Relaxed point defects in Y2Mo3O12 (Pbcn)

Each is one defect in a periodic cell, named by the atoms that it adds and removes. Nearby atoms may have rearranged, and its site needn't be the most stable one. Unless it was free, the lattice is the bulk crystal's, which may come from another functional.

Y in place of one O atom (Mo12O47Y9, charge +4, atomic moments summing to 0.9 μB), loosely relaxed in r2SCAN:
68
Lattice="0 10.0194 0 0 0 10.1281 13.9813 0 0" pbc="T T T"
Y 1.451 2.667 0.232
Y 5.363 7.636 0.175
O 10.362 8.462 0.278
O 10.432 3.301 0.363
O 7.489 8.177 0.586
O 13.319 3.23 0.683
O 11.919 5.717 0.908
O 8.7 0.686 1.031
Mo 11.817 3.986 1.217
Mo 8.941 8.965 1.195
O 5.746 5.786 1.468
O 1.165 0.906 1.627
O 7.401 3.497 1.583
O 13.324 8.715 1.637
O 2.488 3.619 2.062
O 4.823 8.477 2.272
Mo 6.598 4.721 2.523
Mo 0.135 9.925 2.62
O 9.139 8.517 2.895
O 11.65 3.691 2.959
O 12.948 0.977 3.382
Mo 3.192 4.173 3.544
O 7.742 5.621 3.473
O 5.239 3.974 3.634
Mo 5.059 8.916 3.933
O 1.234 9.298 3.95
O 4.864 0.672 4.145
O 2.497 5.631 4.242
O 6.55 8.277 4.526
Y 12.007 2.488 4.779
O 3.155 2.74 4.784
Y 8.685 7.385 4.764
O 3.642 8.475 4.97
Y 2.745 0.612 5.284
O 10.142 1.678 5.422
O 10.683 6.649 5.353
Y 1.63 7.377 5.374
Y 5.426 2.555 5.465
O 13.525 6.877 5.643
O 7.31 1.548 5.789
O 12.241 4.32 5.992
O 8.904 9.19 6.097
O 13.219 1.283 6.29
Mo 12.068 6.064 6.264
Mo 8.86 0.9 6.365
O 7.879 6.124 6.418
O 1.401 9.472 6.671
O 5.771 4.211 6.781
O 4.232 1.247 6.927
O 2.256 6.597 7.286
Mo 0.013 0.298 7.522
Mo 6.931 5.28 7.622
O 11.888 6.43 7.968
O 9.053 1.287 8.063
O 12.889 9.234 8.319
O 7.984 4.309 8.638
O 6.042 6.438 8.592
Mo 4.721 1.157 8.722
O 0.741 1.379 8.676
O 6.27 1.897 9.012
Mo 1.983 6.253 9.008
O 1.833 4.515 9.242
O 4.831 9.505 9.204
O 0.501 7.024 9.529
O 3.517 1.934 9.707
Y 8.444 2.493 9.883
Y 12.345 7.592 9.906
O 3.308 6.866 9.986

Y in place of one Mo atom (Mo11O48Y9, charge -3), loosely relaxed in r2SCAN:
68
Lattice="0 10.0194 0 0 0 10.1281 13.9813 0 0" pbc="T T T"
O 10.725 3.122 0.101
O 10.237 8.206 0.221
Y 1.685 2.593 0.361
Y 5.282 7.386 0.437
O 13.502 3.352 0.815
O 11.849 5.681 0.84
O 7.426 8.16 0.84
O 8.888 0.61 0.943
Mo 11.895 3.943 1.161
Mo 8.974 8.894 1.235
O 7.953 3.673 1.415
O 13.11 8.598 1.432
O 0.992 0.754 1.563
O 2.675 3.576 1.768
O 5.923 5.698 1.761
O 4.635 8.525 2.247
Mo 13.826 9.828 2.496
Mo 7.127 4.708 2.586
O 11.43 3.659 2.824
O 9.318 8.611 2.939
O 12.513 0.802 3.112
O 8.298 5.773 3.371
O 6.349 3.729 3.797
Y 2.133 4.078 3.752
O 0.669 9.05 3.836
Mo 5.035 8.963 3.918
O 5.319 0.671 4.004
O 0.238 3.184 4.046
O 2.031 6.18 3.98
O 6.52 8.114 4.39
Y 12.428 2.559 4.61
Y 8.65 7.496 4.791
O 3.739 8.558 5.015
O 3.457 3.208 5.149
O 10.239 1.791 5.248
O 10.717 6.849 5.247
Y 1.652 7.604 5.299
Y 5.265 2.497 5.409
O 7.508 1.801 5.944
O 13.52 6.794 5.899
O 11.963 4.372 5.977
O 8.939 9.332 5.993
Mo 9.045 1.068 6.29
O 12.98 1.194 6.344
Mo 11.96 6.098 6.268
O 7.878 6.238 6.48
O 5.899 4.184 6.892
O 1.112 9.331 6.875
O 4.864 1.098 7.185
O 2.335 6.548 7.241
Mo 13.852 0.307 7.596
Mo 7.044 5.233 7.676
O 9.421 1.367 8.005
O 11.591 6.401 7.972
O 8.231 4.24 8.523
O 12.701 9.275 8.479
O 0.621 1.421 8.711
O 6.195 6.251 8.842
Mo 5.036 0.924 8.918
Mo 1.989 6.085 8.891
O 1.892 4.343 8.985
O 5.131 9.218 9.316
O 6.525 1.755 9.429
O 0.426 6.774 9.368
O 3.635 1.61 9.701
Y 8.659 2.443 9.802
Y 12.336 7.523 9.79
O 3.287 6.705 9.936

Y in place of one Mo atom (Mo11O48Y9, charge -2, atomic moments summing to 0.8 μB), loosely relaxed in r2SCAN:
68
Lattice="0 10.0194 0 0 0 10.1281 13.9813 0 0" pbc="T T T"
O 10.721 3.126 0.108
O 10.249 8.215 0.227
Y 1.641 2.553 0.29
Y 5.302 7.396 0.421
O 13.504 3.322 0.811
O 11.878 5.672 0.836
O 7.433 8.155 0.829
O 8.88 0.613 0.947
Mo 11.9 3.936 1.155
Mo 8.975 8.896 1.233
O 7.942 3.678 1.413
O 13.12 8.61 1.424
O 1.017 0.756 1.552
O 5.889 5.684 1.749
O 2.622 3.523 1.822
O 4.647 8.528 2.243
Mo 13.852 9.825 2.485
Mo 7.103 4.706 2.576
O 11.445 3.656 2.827
O 9.311 8.612 2.939
O 12.566 0.827 3.118
O 8.265 5.772 3.369
O 6.316 3.716 3.779
Y 2.179 4.088 3.818
O 0.701 9.047 3.821
Mo 5.034 8.966 3.913
O 5.299 0.677 4.015
O 0.255 3.197 4.046
O 2.003 6.176 4.005
O 6.518 8.129 4.391
Y 12.356 2.545 4.611
Y 8.65 7.49 4.784
O 3.726 8.528 4.995
O 3.465 3.193 5.193
O 10.718 6.825 5.246
O 10.257 1.777 5.265
Y 5.319 2.484 5.426
Y 1.647 7.666 5.351
O 7.517 1.782 5.943
O 13.529 6.824 5.865
O 12.033 4.369 5.953
O 8.951 9.317 6.007
Mo 9.054 1.048 6.303
O 12.972 1.192 6.318
Mo 11.982 6.099 6.25
O 7.884 6.236 6.475
O 5.906 4.183 6.879
O 1.106 9.344 6.885
O 4.858 1.11 7.189
O 2.325 6.544 7.24
Mo 13.827 0.314 7.585
Mo 7.051 5.234 7.671
O 9.415 1.347 8.016
O 11.627 6.396 7.955
O 8.234 4.237 8.517
O 12.687 9.285 8.467
O 0.584 1.441 8.698
O 6.196 6.253 8.831
Mo 5.023 0.942 8.923
Mo 1.988 6.094 8.898
O 1.89 4.347 9.021
O 5.113 9.24 9.321
O 6.512 1.765 9.433
O 0.434 6.791 9.373
O 3.616 1.64 9.704
Y 8.649 2.443 9.806
Y 12.323 7.522 9.786
O 3.286 6.707 9.941

Mo in place of one O atom (Mo13O47Y8, charge +2, atomic moments summing to 1.7 μB), loosely relaxed in r2SCAN:
68
Lattice="0 10.0194 0 0 0 10.1281 13.9813 0 0" pbc="T T T"
O 3.477 6.678 0.068
O 3.829 2.579 0.16
O 10.302 8.236 0.237
Y 5.362 7.836 0.302
Y 1.369 2.29 0.449
O 10.533 3.403 0.381
O 13.307 3.001 0.5
Mo 3.593 4.708 0.572
O 7.475 8.253 0.697
O 8.958 0.677 0.903
O 12.197 5.631 0.95
Mo 11.979 3.913 1.223
Mo 9.018 8.962 1.198
O 7.866 3.755 1.399
O 1.199 0.421 1.597
O 5.39 5.197 1.581
O 12.98 8.628 1.569
O 4.862 8.523 2.349
Mo 6.865 4.659 2.505
O 1.275 3.214 2.627
Mo 0.01 9.609 2.613
O 9.277 8.633 2.91
O 11.872 3.561 2.953
Mo 2.563 4.317 3.039
O 7.761 6.026 3.159
O 13.003 0.802 3.44
O 6.462 3.595 3.836
O 1.965 5.788 3.783
O 0.845 8.609 3.788
O 3.741 3.529 4.069
Mo 4.984 8.895 4.081
O 4.832 0.61 4.395
O 6.549 8.353 4.63
Y 8.635 7.453 4.743
Y 12.125 2.329 4.805
O 3.733 8.025 4.973
O 10.107 1.724 5.246
O 10.66 6.628 5.329
Y 5.295 2.538 5.449
Y 1.663 7.344 5.437
O 13.533 6.629 5.74
O 7.276 1.605 5.944
O 12.087 4.195 6.006
O 8.936 9.262 6.061
Mo 8.883 0.98 6.304
Mo 11.998 5.948 6.263
O 13.248 1.242 6.427
O 7.777 6.237 6.426
O 1.176 9.116 6.749
O 5.688 4.313 6.819
O 2.304 6.244 7.42
O 4.459 1.759 7.503
Mo 0.106 0.204 7.592
Mo 6.879 5.335 7.637
O 9.26 1.371 7.978
O 11.811 6.328 7.976
O 7.992 4.281 8.502
O 12.935 9.273 8.519
O 1.084 1.194 8.696
O 6.061 6.422 8.787
Mo 1.988 6.083 9.142
Mo 4.826 1.474 9.192
O 6.491 1.87 9.452
O 1.87 4.255 9.617
O 4.628 9.772 9.573
O 0.547 6.881 9.714
Y 8.654 2.546 9.8
Y 12.33 7.515 9.848

Mo in place of one O atom (Mo13O47Y8, charge +4, atomic moments summing to 1.8 μB), loosely relaxed in r2SCAN:
68
Lattice="0 10.0194 0 0 0 10.1281 13.9813 0 0" pbc="T T T"
O 3.433 6.486 0.083
O 3.842 2.685 0.179
Y 5.364 7.89 0.254
O 10.208 8.337 0.251
Y 1.308 2.295 0.389
O 10.582 3.423 0.352
O 13.376 3.22 0.49
Mo 3.907 4.604 0.66
O 7.389 8.32 0.725
O 8.886 0.737 1.006
O 12.105 5.76 0.956
Mo 11.98 4.031 1.218
Mo 8.941 9.017 1.259
O 1.155 0.463 1.525
O 7.937 3.677 1.452
O 12.933 8.688 1.478
O 5.434 5.076 1.664
O 4.779 8.407 2.295
O 1.415 3.217 2.536
Mo 13.937 9.65 2.537
Mo 7.004 4.55 2.605
O 11.885 3.637 2.938
O 9.192 8.627 2.952
Mo 2.655 4.277 3.117
O 7.893 5.898 3.229
O 12.959 0.829 3.385
O 0.804 8.617 3.68
O 2.05 5.755 3.792
O 6.589 3.473 3.896
Mo 4.967 8.827 4.024
O 3.785 3.465 4.16
O 4.895 0.553 4.326
O 6.52 8.236 4.55
Y 12.078 2.352 4.772
Y 8.644 7.449 4.827
O 3.707 8.029 4.959
O 10.072 1.714 5.247
O 10.648 6.605 5.332
Y 1.584 7.447 5.342
Y 5.355 2.421 5.481
O 13.532 6.623 5.714
O 12.082 4.19 6.011
O 7.288 1.547 6.067
O 8.969 9.229 6.114
Mo 11.999 5.939 6.253
Mo 8.92 0.944 6.352
O 13.206 1.254 6.376
O 7.688 6.244 6.502
O 1.153 9.154 6.703
O 5.697 4.215 6.863
O 2.218 6.366 7.426
Mo 0.079 0.246 7.543
O 4.446 1.708 7.517
Mo 6.833 5.285 7.694
O 9.353 1.325 8.015
O 11.814 6.335 7.964
O 7.979 4.263 8.547
O 12.914 9.327 8.488
O 1.08 1.257 8.624
O 5.949 6.302 8.888
Mo 1.946 6.128 9.107
Mo 4.843 1.503 9.187
O 6.503 1.868 9.409
O 2.004 4.397 9.604
O 0.502 6.92 9.566
O 4.596 9.831 9.607
Y 8.75 2.521 9.776
Y 12.189 7.601 9.791

Mo in place of one O atom (Mo13O47Y8, charge -2), loosely relaxed in r2SCAN:
68
Lattice="0 10.0194 0 0 0 10.1281 13.9813 0 0" pbc="T T T"
O 10.299 8.284 0.213
O 10.578 3.106 0.262
O 3.27 6.959 0.262
O 13.398 3.185 0.446
Y 5.343 7.649 0.375
Y 1.574 2.414 0.624
O 7.484 8.179 0.807
O 8.863 0.661 0.93
Mo 3.593 4.97 0.948
O 11.853 5.581 0.888
Mo 11.924 3.834 1.136
Mo 9.012 8.947 1.227
O 7.783 3.85 1.266
O 5.524 5.614 1.492
O 13.01 8.491 1.623
O 1.119 0.416 1.651
O 4.825 8.594 2.346
Mo 6.824 4.714 2.484
O 1.259 3.193 2.646
Mo 13.955 9.574 2.662
O 11.814 3.464 2.876
O 9.347 8.634 2.936
Mo 2.556 4.448 3.026
O 12.863 0.727 3.441
O 7.717 6.01 3.359
O 6.555 3.484 3.748
O 1.918 5.961 3.886
O 0.822 8.696 3.914
Mo 4.989 8.992 4.059
O 4.853 0.711 4.248
O 3.783 3.681 4.17
O 6.581 8.482 4.604
Y 8.602 7.479 4.739
Y 12.182 2.358 4.775
O 3.75 8.201 5.036
O 10.171 1.814 5.281
Y 5.255 2.651 5.317
O 10.668 6.687 5.296
Y 1.747 7.311 5.526
O 7.31 1.62 5.908
O 12.182 4.278 5.915
O 13.513 6.802 5.87
O 8.998 9.307 6.023
Mo 8.908 1.025 6.298
Mo 11.996 6.018 6.263
O 13.197 1.248 6.443
O 7.822 6.35 6.495
O 5.792 4.338 6.749
O 1.203 9.193 6.848
O 4.468 1.594 7.254
O 2.354 6.296 7.526
Mo 6.945 5.328 7.634
Mo 0.042 0.215 7.652
O 9.233 1.379 7.995
O 11.691 6.313 7.979
O 8.116 4.269 8.423
O 12.866 9.195 8.51
O 0.869 1.222 8.82
O 6.088 6.339 8.804
Mo 4.863 1.127 8.918
O 5.047 9.381 9.13
Mo 2.005 6.061 9.287
O 6.413 1.869 9.371
O 2.298 4.206 9.628
O 0.379 6.595 9.738
Y 8.492 2.523 9.819
Y 12.326 7.451 9.875
O 3.647 1.718 10.061

Mo in place of one O atom (Mo13O47Y8, charge +3, atomic moments summing to 2.7 μB), loosely relaxed in r2SCAN:
68
Lattice="0 10.0194 0 0 0 10.1281 13.9813 0 0" pbc="T T T"
O 3.402 6.624 0.081
O 3.834 2.524 0.227
O 10.613 3.404 0.296
Y 5.365 7.829 0.335
O 10.235 8.255 0.251
Y 1.375 2.283 0.389
O 13.414 3.198 0.431
Mo 3.8 4.607 0.631
O 7.425 8.299 0.751
O 12.127 5.721 0.94
O 8.957 0.702 0.968
Mo 12.012 3.989 1.171
Mo 8.983 8.987 1.251
O 1.156 0.445 1.512
O 7.981 3.687 1.49
O 12.95 8.652 1.476
O 5.502 5.152 1.618
O 4.801 8.48 2.358
Mo 13.946 9.633 2.529
O 1.379 3.191 2.578
Mo 6.964 4.588 2.576
O 11.912 3.589 2.89
O 9.248 8.636 2.954
Mo 2.624 4.29 3.094
O 7.847 5.952 3.232
O 12.953 0.808 3.368
O 0.812 8.623 3.687
O 1.987 5.765 3.785
O 6.515 3.522 3.883
Mo 4.966 8.865 4.088
O 3.758 3.503 4.16
O 4.859 0.583 4.404
O 6.525 8.291 4.619
Y 12.07 2.337 4.744
Y 8.627 7.447 4.797
O 3.707 8.029 4.996
O 10.071 1.724 5.251
O 10.656 6.617 5.314
Y 1.602 7.422 5.347
Y 5.32 2.485 5.5
O 13.53 6.621 5.713
O 7.276 1.579 6.041
O 12.08 4.187 5.966
O 8.943 9.247 6.106
Mo 11.996 5.933 6.235
Mo 8.896 0.963 6.349
O 13.161 1.258 6.382
O 7.743 6.258 6.502
O 1.107 9.162 6.682
O 5.691 4.286 6.846
O 2.247 6.413 7.431
Mo 0.036 0.238 7.54
O 4.478 1.745 7.564
Mo 6.846 5.325 7.687
O 9.31 1.355 8.014
O 11.802 6.305 7.951
O 12.874 9.297 8.471
O 1.019 1.238 8.639
O 7.963 4.284 8.563
O 5.974 6.38 8.841
Mo 1.988 6.134 9.115
Mo 4.856 1.437 9.24
O 6.514 1.84 9.502
O 2.057 4.356 9.529
O 0.498 6.853 9.573
O 4.635 9.736 9.589
Y 8.703 2.541 9.814
Y 12.221 7.558 9.783

Mo in place of one O atom (Mo13O47Y8, charge +1, atomic moments summing to 0.9 μB), loosely relaxed in r2SCAN:
68
Lattice="0 10.0194 0 0 0 10.1281 13.9813 0 0" pbc="T T T"
O 3.854 2.557 0.127
O 3.441 6.722 0.176
O 10.289 8.216 0.229
Y 5.306 7.867 0.277
O 10.55 3.3 0.357
Y 1.424 2.321 0.544
O 13.304 2.95 0.496
Mo 3.558 4.681 0.684
O 7.45 8.238 0.686
O 8.929 0.659 0.873
O 12.165 5.579 0.917
Mo 11.979 3.855 1.211
Mo 8.997 8.945 1.177
O 7.897 3.78 1.373
O 5.381 5.102 1.615
O 12.985 8.601 1.583
O 1.207 0.404 1.653
O 4.855 8.552 2.335
Mo 6.884 4.635 2.511
O 1.199 3.225 2.628
Mo 0.005 9.589 2.641
O 11.853 3.52 2.947
O 9.262 8.632 2.893
Mo 2.555 4.321 2.981
O 7.737 6.04 3.159
O 12.965 0.768 3.457
O 6.566 3.549 3.842
O 1.995 5.83 3.803
O 0.823 8.608 3.837
O 3.794 3.556 4.022
Mo 4.986 8.926 4.066
O 4.851 0.644 4.358
O 6.556 8.382 4.614
Y 8.621 7.465 4.729
Y 12.169 2.325 4.821
O 3.74 8.089 4.985
O 10.124 1.757 5.24
O 10.653 6.651 5.317
Y 5.248 2.591 5.397
Y 1.698 7.28 5.427
O 13.524 6.65 5.775
O 7.278 1.633 5.91
O 12.08 4.214 5.997
O 8.934 9.29 6.02
Mo 8.878 1.008 6.273
Mo 11.986 5.966 6.265
O 7.773 6.281 6.44
O 13.28 1.247 6.453
O 5.696 4.347 6.797
O 1.194 9.104 6.77
O 4.453 1.787 7.455
O 2.369 6.266 7.479
Mo 0.133 0.19 7.622
Mo 6.871 5.36 7.638
O 9.245 1.382 7.955
O 11.769 6.331 7.976
O 7.991 4.304 8.494
O 12.94 9.245 8.525
O 1.09 1.161 8.751
O 6.042 6.438 8.786
Mo 4.823 1.488 9.146
Mo 2.023 6.084 9.201
O 6.497 1.868 9.416
O 4.624 9.771 9.517
O 1.881 4.258 9.635
O 0.529 6.843 9.709
Y 8.635 2.543 9.781
Y 12.351 7.494 9.86

Mo in place of one O atom (Mo13O47Y8, charge +5, atomic moments summing to 0.9 μB), loosely relaxed in r2SCAN:
68
Lattice="0 10.0194 0 0 0 10.1281 13.9813 0 0" pbc="T T T"
O 3.418 6.543 0.062
O 3.918 2.752 0.171
Y 5.371 7.945 0.24
Y 1.294 2.288 0.32
O 10.167 8.35 0.29
O 10.64 3.424 0.359
O 13.461 3.368 0.467
Mo 3.951 4.664 0.571
O 7.368 8.363 0.752
O 12.072 5.825 0.968
O 8.891 0.759 1.064
Mo 12.019 4.095 1.212
Mo 8.922 9.037 1.314
O 1.133 0.475 1.449
O 12.892 8.733 1.436
O 7.969 3.65 1.471
O 5.374 4.976 1.622
O 4.766 8.334 2.289
O 1.529 3.215 2.468
Mo 13.917 9.678 2.483
Mo 7.037 4.498 2.625
O 11.946 3.697 2.93
O 9.148 8.614 3.003
Mo 2.713 4.29 3.106
O 12.961 0.87 3.329
O 7.914 5.828 3.273
O 0.789 8.632 3.617
O 2.024 5.707 3.806
O 6.582 3.425 3.888
Mo 4.952 8.77 4.022
O 3.827 3.49 4.166
O 4.905 0.498 4.334
O 6.488 8.145 4.558
Y 12.05 2.362 4.734
Y 8.632 7.435 4.891
O 3.675 7.99 4.943
O 10.041 1.699 5.186
Y 1.518 7.485 5.295
O 10.617 6.563 5.36
Y 5.358 2.354 5.508
O 13.511 6.603 5.688
O 12.073 4.163 6.026
O 7.292 1.532 6.093
O 8.976 9.222 6.138
Mo 8.936 0.941 6.34
O 13.152 1.227 6.319
Mo 11.99 5.911 6.258
O 7.647 6.273 6.618
O 1.123 9.16 6.682
O 5.737 4.162 6.897
Mo 0.04 0.26 7.502
O 4.451 1.695 7.526
O 2.125 6.423 7.451
Mo 6.824 5.245 7.77
O 9.422 1.345 7.984
O 11.833 6.315 7.971
O 1.034 1.322 8.542
O 12.893 9.346 8.474
O 8.001 4.244 8.598
O 5.883 6.168 9.028
Mo 1.909 6.18 9.123
Mo 4.892 1.529 9.188
O 6.564 1.843 9.375
O 2.169 4.426 9.645
O 0.46 6.898 9.638
O 4.583 9.883 9.646
Y 8.836 2.487 9.767
Y 12.123 7.637 9.766

Mo in place of one O atom (Mo13O47Y8, charge -1, atomic moments summing to 0.8 μB), loosely relaxed in r2SCAN:
68
Lattice="0 10.0194 0 0 0 10.1281 13.9813 0 0" pbc="T T T"
O 10.299 8.282 0.227
O 10.575 3.103 0.279
O 3.268 6.921 0.276
O 13.378 3.201 0.434
Y 5.347 7.641 0.383
Y 1.52 2.4 0.602
O 7.49 8.163 0.801
O 8.848 0.653 0.928
Mo 3.617 4.941 0.9
O 11.837 5.586 0.905
Mo 11.913 3.843 1.145
Mo 9.008 8.945 1.228
O 7.804 3.837 1.275
O 5.529 5.572 1.493
O 13.021 8.492 1.621
O 1.128 0.418 1.654
O 4.834 8.596 2.342
Mo 6.868 4.724 2.501
O 1.259 3.215 2.62
Mo 13.96 9.576 2.661
O 11.817 3.469 2.88
O 9.346 8.651 2.936
Mo 2.553 4.466 2.998
O 7.767 6.031 3.344
O 12.866 0.73 3.432
O 6.565 3.503 3.76
O 1.926 5.972 3.858
O 0.829 8.704 3.914
O 3.785 3.675 4.11
Mo 5 8.99 4.057
O 4.861 0.709 4.257
O 6.589 8.475 4.596
Y 12.178 2.349 4.777
Y 8.62 7.487 4.751
O 3.762 8.193 5.03
O 10.153 1.824 5.278
Y 5.242 2.655 5.307
O 10.685 6.694 5.313
Y 1.752 7.327 5.51
O 7.305 1.628 5.891
O 12.176 4.272 5.922
O 13.526 6.785 5.867
O 8.991 9.32 6.033
Mo 8.898 1.036 6.29
Mo 12.009 6.01 6.269
O 13.181 1.228 6.438
O 7.818 6.356 6.499
O 5.784 4.34 6.743
O 1.2 9.187 6.84
O 4.48 1.601 7.286
Mo 0.034 0.2 7.644
Mo 6.936 5.33 7.628
O 2.373 6.329 7.558
O 9.212 1.385 7.985
O 11.716 6.291 7.985
O 8.097 4.267 8.424
O 12.869 9.174 8.507
O 0.857 1.212 8.813
O 6.079 6.335 8.802
Mo 4.854 1.155 8.955
O 4.994 9.413 9.179
Mo 1.999 6.031 9.288
O 6.408 1.87 9.389
O 2.277 4.184 9.599
Y 8.505 2.528 9.823
O 0.381 6.556 9.758
Y 12.326 7.448 9.883
O 3.645 1.782 10.085

One interstitial F atom (FMo12O48Y8, charge -1), loosely relaxed in r2SCAN:
69
Lattice="0 10.0194 0 0 0 10.1281 13.9813 0 0" pbc="T T T"
O 7.858 7.669 0.084
O 10.672 3.204 0.178
Y 1.675 2.598 0.339
Y 5.595 7.666 0.436
O 10.459 8.365 0.36
O 8.794 0.52 0.631
O 13.501 3.231 0.683
O 12.024 5.673 0.851
Mo 8.863 8.793 1.011
Mo 11.955 3.936 1.139
O 7.886 3.646 1.396
O 13.233 8.799 1.452
F 6.701 9.21 1.607
O 1.217 0.866 1.725
O 5.997 5.815 1.698
O 2.246 3.728 2.212
O 4.337 8.362 2.292
Mo 7.039 4.684 2.543
Mo 0.083 9.848 2.589
O 9.047 8.421 2.746
O 11.674 3.634 2.855
O 12.881 0.839 3.423
O 8.207 5.588 3.504
O 6.051 3.685 3.612
O 0.95 8.86 3.76
Mo 1.989 4.005 3.933
Mo 4.905 8.877 3.868
O 5.006 0.621 4.046
O 1.988 5.736 4.264
O 6.432 8.108 4.306
O 0.435 3.322 4.396
Y 12.308 2.575 4.739
Y 8.548 7.477 4.699
O 3.259 3.219 4.864
O 3.71 8.315 5.045
O 10.267 1.809 5.162
Y 5.317 2.459 5.32
O 10.649 6.869 5.328
Y 1.674 7.604 5.48
O 7.436 1.782 5.681
O 13.504 6.872 5.726
O 8.931 9.371 5.879
O 12.003 4.424 5.978
Mo 8.983 1.091 6.143
Mo 11.975 6.171 6.251
O 13.052 1.366 6.477
O 7.751 6.332 6.475
O 5.808 4.204 6.694
O 1.108 9.365 6.784
O 4.643 1.364 7.168
O 2.318 6.559 7.35
Mo 13.941 0.373 7.633
Mo 6.894 5.271 7.603
O 9.278 1.441 7.841
O 11.781 6.506 7.972
O 8.072 4.269 8.463
O 12.817 9.368 8.517
O 5.954 6.229 8.732
O 0.83 1.415 8.754
Mo 4.955 1.1 8.887
Mo 2.114 6.242 9.08
O 5.081 9.396 9.192
O 6.469 1.884 9.301
O 2.041 4.491 9.351
O 0.582 6.965 9.582
Y 8.602 2.467 9.758
O 3.651 1.791 9.863
Y 12.4 7.598 9.87
O 3.433 6.935 9.986
